Relaxed structures: P63/mmc NbSe2(0001) on R3m NiS(11-20)

5 cells of NbSe2(0001) on 3 of NiS(11-20), with [1-100] along [1-102]; the film is strained by +2.1% and −3.7% in the plane and +0.8% along its normal. The learned potential PET-MAD placed the film on the substrate, for up to three pairs of terminations. DFT then relaxed up to 6 Å on each side of the interface, with the rest of the substrate held and the rest of the film rigid, and the same atoms of each slab alone.

The interface (10 Nb, 27 Ni, 27 S and 20 Se atoms), relaxed in r2SCAN+rVV10:
84
Lattice="2.0784 5.4683 0 -7.2745 5.4683 0 0 0 38.4" pbc="T T F"
S -6.166 6.144 6.787
S -3.049 6.144 6.787
S 0.069 6.144 6.787
Ni -4.642 4.707 7.42
Ni -1.524 4.707 7.42
Ni 1.593 4.707 7.42
S -3.1 3.534 8.341
S 0.018 3.534 8.341
S -4.139 9.002 8.341
Ni -0.121 1.38 8.543
Ni -4.278 6.848 8.543
Ni -1.16 6.848 8.543
Ni -4.148 4.801 9.885
Ni -1.03 4.801 9.885
Ni -5.187 10.269 9.885
S -5.815 6.415 10.106
S -2.697 6.415 10.106
S 0.42 6.415 10.106
S -3.71 3.654 11.689
S -0.593 3.654 11.689
S -4.75 9.122 11.689
Ni -2.082 2.014 12.036
Ni -6.239 7.483 12.036
Ni -3.121 7.483 12.036
S -0.593 0.894 13.283
Ni -5.2 4.174 13.283
Ni -2.082 4.174 13.283
Ni 1.036 4.174 13.283
S -4.75 6.362 13.283
S -1.632 6.362 13.283
Ni -2.082 2.014 14.529
Ni -6.239 7.483 14.529
Ni -3.121 7.483 14.529
S -3.709 3.643 14.878
S -0.592 3.638 14.899
S -4.752 9.111 14.898
S -5.802 6.383 16.414
S -2.681 6.38 16.405
S 0.434 6.357 16.407
Ni -4.169 4.748 16.738
Ni -1.055 4.729 16.802
Ni -5.214 10.21 16.809
Ni -0.01 1.427 17.996
Ni -4.178 6.92 17.968
Ni -1.058 6.908 17.963
S -2.735 3.634 18.108
S -3.794 9.106 18.136
S 0.363 3.631 18.207
Ni -4.24 4.817 19.177
Ni -1.13 4.853 19.292
Ni -5.273 10.274 19.329
S 0.487 6.454 19.546
S -5.749 6.416 19.575
S -2.66 6.437 19.551
Se -5.049 9.586 21.925
Se -3.775 3.031 21.96
Se -1.094 5.14 22.018
Se -0.412 1.921 22.079
Se -4.387 6.288 22.135
Nb 0.275 3.766 23.692
Nb -3.071 4.785 23.726
Nb -6.394 5.882 23.718
Nb -0.339 7.036 23.663
Nb -3.663 8.194 23.655
Se -4.391 6.31 25.35
Se -0.46 1.919 25.36
Se -3.787 2.978 25.367
Se -1.064 5.206 25.355
Se -5.023 9.555 25.382
Se -1.849 3.326 28.373
Se -5.174 4.419 28.373
Se 0.853 5.513 28.373
Se -2.472 6.607 28.373
Se -5.798 7.7 28.373
Nb 0.136 3.679 30.03
Nb -3.189 4.773 30.03
Nb -6.515 5.867 30.03
Nb -0.487 6.96 30.03
Nb -3.813 8.054 30.03
Se -1.852 3.324 31.709
Se -5.178 4.417 31.709
Se 0.85 5.511 31.709
Se -2.476 6.605 31.709
Se -5.801 7.698 31.709

The strained slab of P63/mmc NbSe2(0001) alone (10 Nb and 20 Se atoms), relaxed in r2SCAN+rVV10:
30
Lattice="2.0784 5.4683 0 -7.2745 5.4683 0 0 0 23.04" pbc="T T F"
Se -0.48 1.911 6.678
Se -3.806 3.005 6.678
Se -1.104 5.192 6.678
Se -4.429 6.286 6.678
Se -5.053 9.567 6.678
Nb 0.239 3.744 8.362
Nb -3.086 4.838 8.362
Nb -6.412 5.931 8.362
Nb -0.384 7.025 8.362
Nb -3.71 8.119 8.362
Se -0.477 1.91 10.026
Se -3.803 3.003 10.026
Se -1.101 5.191 10.026
Se -4.426 6.284 10.026
Se -5.05 9.565 10.026
Se -1.773 3.365 12.994
Se -5.099 4.458 12.994
Se 0.929 5.552 12.994
Se -2.397 6.646 12.994
Se -5.722 7.739 12.994
Nb 0.212 3.718 14.651
Nb -3.114 4.812 14.651
Nb -6.439 5.906 14.651
Nb -0.412 6.999 14.651
Nb -3.737 8.093 14.651
Se -1.777 3.363 16.33
Se -5.102 4.456 16.33
Se 0.925 5.55 16.33
Se -2.4 6.644 16.33
Se -5.726 7.737 16.33

The interface (10 Nb, 27 Ni, 27 S and 20 Se atoms), relaxed in r2SCAN+rVV10:
84
Lattice="2.0784 5.4683 0 -7.2745 5.4683 0 0 0 38.4" pbc="T T F"
S 0.057 0.907 6.649
S -4.1 6.375 6.649
S -0.982 6.375 6.649
Ni -5.696 4.934 7.409
Ni -2.579 4.934 7.409
Ni 0.539 4.934 7.409
Ni -1.423 1.765 8.034
Ni -5.58 7.233 8.034
Ni -2.462 7.233 8.034
S -4.158 3.82 8.359
S -1.04 3.82 8.359
S -5.197 9.288 8.359
S -5.711 6.413 10.047
S -2.593 6.413 10.047
S 0.525 6.413 10.047
Ni -4.19 4.749 10.382
Ni -1.073 4.749 10.382
Ni -5.229 10.217 10.382
Ni -0.004 1.44 11.615
S -2.671 3.628 11.615
S 0.446 3.628 11.615
Ni -4.16 6.908 11.615
Ni -1.043 6.908 11.615
S -3.71 9.097 11.615
Ni -4.16 4.748 12.861
Ni -1.043 4.748 12.861
Ni -5.199 10.217 12.861
S -5.789 6.388 13.208
S -2.671 6.388 13.208
S 0.447 6.388 13.208
S -0.587 3.659 14.749
S -3.702 3.659 14.771
S -4.738 9.116 14.761
Ni -2.083 2.017 15.083
Ni -6.24 7.474 15.093
Ni -3.116 7.521 15.108
S -0.614 0.86 16.322
Ni 1.05 4.136 16.349
Ni -2.038 4.165 16.342
S -4.733 6.396 16.338
Ni -5.131 4.224 16.379
S -1.653 6.385 16.357
Ni -2.09 1.953 17.562
Ni -6.174 7.462 17.615
Ni -3.154 7.541 17.583
S -0.524 3.504 17.932
S -4.714 9.217 17.999
S -3.526 3.715 18.088
Ni -1.637 5.008 19.01
S 0.088 6.213 19.418
S -5.903 6.385 19.489
S -2.93 6.612 19.535
Ni -4.288 5.021 19.712
Ni -5.363 10.473 19.712
Se -0.811 3.284 22.049
Se -4.149 4.389 22.078
Se 1.887 5.426 22.147
Se -4.743 7.7 22.115
Se -1.409 6.583 22.168
Nb -1.479 1.508 23.786
Nb 1.126 3.573 23.795
Nb -2.14 4.737 23.756
Nb -5.478 5.907 23.77
Nb -2.75 8.009 23.804
Se -4.131 4.414 25.409
Se 1.894 5.47 25.419
Se -0.823 3.31 25.479
Se -1.419 6.571 25.458
Se -4.748 7.68 25.482
Se 0.586 1.89 28.469
Se -2.74 2.984 28.469
Se -0.038 5.171 28.469
Se -3.363 6.265 28.469
Se -3.987 9.546 28.469
Nb -1.399 1.536 30.126
Nb 1.303 3.723 30.126
Nb -2.023 4.817 30.126
Nb -5.348 5.911 30.126
Nb -2.646 8.098 30.126
Se 0.589 1.892 31.805
Se -2.736 2.986 31.805
Se -0.034 5.173 31.805
Se -3.36 6.267 31.805
Se -3.983 9.548 31.805

The interface (10 Nb, 27 Ni, 27 S and 20 Se atoms), relaxed in r2SCAN+rVV10:
84
Lattice="2.0784 5.4683 0 -7.2745 5.4683 0 0 0 38.4" pbc="T T F"
S -4.47 3.625 6.883
S -1.353 3.625 6.883
S -5.509 9.094 6.883
Ni -2.939 2.309 7.536
Ni 0.179 2.309 7.536
Ni -3.978 7.778 7.536
S -5.582 6.426 8.436
S -2.464 6.426 8.436
S 0.654 6.426 8.436
Ni -4.292 4.643 8.851
Ni -1.174 4.643 8.851
Ni -5.331 10.111 8.851
Ni 0.06 1.426 10.099
S -2.753 3.626 10.134
S 0.365 3.626 10.134
Ni -4.096 6.894 10.099
Ni -0.979 6.894 10.099
S -3.792 9.094 10.134
Ni -4.197 4.761 11.346
Ni -1.079 4.761 11.346
Ni -5.236 10.229 11.346
S -5.789 6.388 11.696
S -2.671 6.388 11.696
S 0.447 6.388 11.696
S -3.71 3.654 13.245
S -0.593 3.654 13.245
S -4.75 9.122 13.245
Ni -2.082 2.014 13.591
Ni -6.239 7.483 13.591
Ni -3.121 7.483 13.591
Ni -5.208 4.172 14.825
Ni -2.088 4.176 14.825
Ni 1.032 4.172 14.834
S -4.754 6.363 14.846
S -1.631 6.367 14.847
S -0.601 0.899 14.865
Ni -2.086 2.036 16.098
Ni -6.255 7.48 16.086
Ni -3.129 7.484 16.073
S -3.722 3.657 16.415
S -0.587 3.684 16.42
S -4.768 9.116 16.432
S -5.86 6.352 18.018
S -2.711 6.354 18
S 0.373 6.518 18.11
Ni -4.226 4.724 18.318
Ni -1.032 4.816 18.336
Ni -5.263 10.201 18.381
Ni -4.216 6.965 19.386
Ni -1.169 7.224 19.403
S -3.74 9.067 19.411
Ni 0.022 1.578 19.474
S 0.444 3.685 19.465
S -2.633 3.812 19.455
Se -4.329 5.812 21.838
Se -0.381 1.374 21.896
Se -1.643 7.854 21.909
Se -1 4.657 21.984
Se -4.998 9.063 22.039
Nb -1.776 2.854 23.582
Nb -5.006 3.973 23.562
Nb 0.97 5.049 23.649
Nb -2.381 6.061 23.618
Nb -5.676 7.169 23.602
Se -1.661 7.941 25.241
Se -0.388 1.421 25.262
Se -1.031 4.656 25.304
Se -4.351 5.754 25.285
Se -4.933 9.041 25.262
Se 0.374 3.248 28.276
Se -2.952 4.342 28.276
Se -6.277 5.435 28.276
Se -0.25 6.529 28.276
Se -3.575 7.622 28.276
Nb -1.611 2.894 29.934
Nb -4.937 3.988 29.934
Nb 1.091 5.081 29.934
Nb -2.235 6.175 29.934
Nb -5.56 7.269 29.934
Se 0.377 3.25 31.612
Se -2.948 4.344 31.612
Se -6.274 5.437 31.612
Se -0.246 6.531 31.612
Se -3.572 7.625 31.612
